Relaxed structures: Fm-3m KCl(100) on P4/nmm Ba2OTe(001)

5 cells of KCl(100) on 4 of Ba2OTe(001), with [031] along [100]; the film is strained by +2.2% and +2.2% in the plane and −0.3% along its normal. The learned potential PET-MAD placed the film on the substrate, for up to three pairs of terminations. DFT then relaxed up to 6 Å on each side of the interface, with the rest of the substrate held and the rest of the film rigid, and the same atoms of each slab alone.

The interface (32 Ba, 30 Cl, 30 K, 16 O and 16 Te atoms), relaxed in r2SCAN+rVV10:
124
Lattice="10.0835 0 0 0 10.0835 0 0 0 50.4" pbc="T T F"
Ba 0.003 2.524 7.509
Ba 5.045 2.524 7.509
Ba 0.003 7.565 7.509
Ba 5.045 7.565 7.509
Te 2.523 0.003 7.83
Te 7.565 0.003 7.83
Te 2.523 5.045 7.83
Te 7.565 5.045 7.83
O 0.005 2.526 9.889
O 5.047 2.526 9.889
O 0.005 7.567 9.889
O 5.047 7.567 9.889
Ba 5.036 0 10.795
Ba 10.078 0 10.795
Ba 2.514 2.521 10.79
Ba 7.556 2.521 10.79
Ba 5.036 5.042 10.795
Ba 10.078 5.042 10.795
Ba 2.514 7.563 10.79
Ba 7.556 7.563 10.79
O 2.521 0 11.671
O 7.563 0 11.671
O 2.521 5.042 11.671
O 7.563 5.042 11.671
Te 0 2.521 13.756
Te 5.042 2.521 13.756
Te 0 7.563 13.756
Te 5.042 7.563 13.756
Ba 2.521 0 14.11
Ba 7.563 0 14.11
Ba 2.521 5.042 14.11
Ba 7.563 5.042 14.11
Ba 0 2.521 17.424
Ba 5.042 2.521 17.424
Ba 0 7.563 17.424
Ba 5.042 7.563 17.424
Te 2.521 0 17.778
Te 7.563 0 17.778
Te 2.521 5.042 17.778
Te 7.563 5.042 17.778
O 0 2.521 19.863
O 5.042 2.521 19.863
O 0 7.563 19.863
O 5.042 7.563 19.863
Ba 7.572 2.534 20.738
Ba 5.03 5.029 20.734
Ba 5.049 0.01 20.758
Ba 2.508 2.509 20.753
Ba 10.08 5.057 20.763
Ba 2.531 7.554 20.757
Ba 7.556 7.564 20.772
Ba 0.012 10.07 20.762
O 2.518 5.024 21.632
O 7.582 0.029 21.673
O 7.536 5.046 21.656
O 2.54 10.063 21.671
Te 5.038 2.528 23.67
Te 10.05 7.505 23.712
Te 0.046 2.523 23.762
Te 5.033 7.576 23.773
Ba 2.516 4.994 24.033
Ba 7.489 5.042 24.048
Ba 7.602 0.09 24.051
Ba 2.57 10.042 24.067
K 5.185 2.89 27.238
Cl 3.965 0.049 27.282
Cl 7.994 1.652 27.281
Cl 2.319 4.2 27.317
K 9.537 5.281 27.341
Cl 6.48 5.779 27.323
K 3.356 7.164 27.328
K 0.953 1.23 27.369
K 7.185 8.778 27.491
Cl 0.274 8.256 27.582
K 4.155 0.014 30.415
K 8.195 1.974 30.396
Cl 5.205 2.986 30.436
K 2.242 4.06 30.449
Cl 9.305 5.011 30.422
K 6.269 5.95 30.446
Cl 3.276 7.054 30.441
Cl 1.154 1.087 30.469
K 0.216 8.097 30.523
Cl 7.181 9.003 30.496
K 1.19 0.995 33.555
Cl 8.249 2.004 33.555
K 5.224 3.012 33.555
Cl 2.199 4.02 33.555
K 9.257 5.029 33.555
Cl 6.232 6.037 33.555
K 3.207 7.045 33.555
Cl 0.182 8.054 33.555
K 7.24 9.062 33.555
Cl 4.215 10.07 33.555
Cl 1.19 0.995 36.665
K 8.249 2.004 36.665
Cl 5.224 3.012 36.665
K 2.199 4.02 36.665
Cl 9.257 5.029 36.665
K 6.232 6.037 36.665
Cl 3.207 7.045 36.665
K 0.182 8.054 36.665
Cl 7.24 9.062 36.665
K 4.215 10.07 36.665
K 1.203 1.002 39.779
Cl 8.243 2 39.777
K 5.236 3.019 39.779
Cl 2.193 4.017 39.777
K 9.27 5.036 39.779
Cl 6.227 6.034 39.777
K 3.219 7.052 39.779
Cl 0.177 8.05 39.777
K 7.253 9.069 39.779
Cl 4.21 10.067 39.777
Cl 1.191 0.99 42.886
K 8.251 2.002 42.865
Cl 5.225 3.007 42.886
K 2.201 4.018 42.865
Cl 9.258 5.024 42.886
K 6.234 6.035 42.865
Cl 3.208 7.04 42.886
K 0.184 8.052 42.865
Cl 7.241 9.057 42.886
K 4.218 10.069 42.865

The strained slab of Fm-3m KCl(100) alone (30 Cl and 30 K atoms), relaxed in r2SCAN+rVV10:
60
Lattice="10.0835 0 0 0 10.0835 0 0 0 28.8" pbc="T T F"
Cl 8.256 2.005 6.629
Cl 2.21 4.03 6.628
Cl 6.243 6.044 6.627
Cl 0.19 8.065 6.628
Cl 4.225 10.08 6.625
K 1.203 1.001 6.653
K 5.235 3.026 6.657
K 9.267 5.034 6.657
K 3.22 7.052 6.656
K 7.255 9.081 6.656
Cl 1.193 0.995 9.731
K 8.254 2.005 9.731
Cl 5.226 3.012 9.733
K 2.206 4.016 9.728
Cl 9.258 5.028 9.733
K 6.24 6.036 9.728
Cl 3.211 7.043 9.731
K 0.189 8.051 9.729
Cl 7.244 9.063 9.734
K 4.22 10.071 9.725
K 1.19 0.998 12.843
Cl 8.248 2.006 12.843
K 5.223 3.014 12.843
Cl 2.198 4.023 12.843
K 9.257 5.031 12.843
Cl 6.232 6.04 12.843
K 3.207 7.048 12.843
Cl 0.182 8.056 12.843
K 7.24 9.065 12.843
Cl 4.215 10.073 12.843
Cl 1.19 0.998 15.953
K 8.248 2.006 15.953
Cl 5.223 3.014 15.953
K 2.198 4.023 15.953
Cl 9.257 5.031 15.953
K 6.232 6.04 15.953
Cl 3.207 7.048 15.953
K 0.182 8.056 15.953
Cl 7.24 9.065 15.953
K 4.215 10.073 15.953
K 1.202 1.005 19.067
Cl 8.243 2.003 19.066
K 5.236 3.022 19.067
Cl 2.193 4.019 19.066
K 9.269 5.038 19.067
Cl 6.226 6.036 19.066
K 3.219 7.055 19.067
Cl 0.176 8.053 19.066
K 7.253 9.072 19.067
Cl 4.21 10.07 19.066
Cl 1.191 0.993 22.174
K 8.251 2.004 22.153
Cl 5.224 3.01 22.174
K 2.201 4.021 22.153
Cl 9.258 5.026 22.174
K 6.234 6.038 22.153
Cl 3.208 7.043 22.174
K 0.184 8.054 22.153
Cl 7.241 9.06 22.174
K 4.218 10.071 22.153
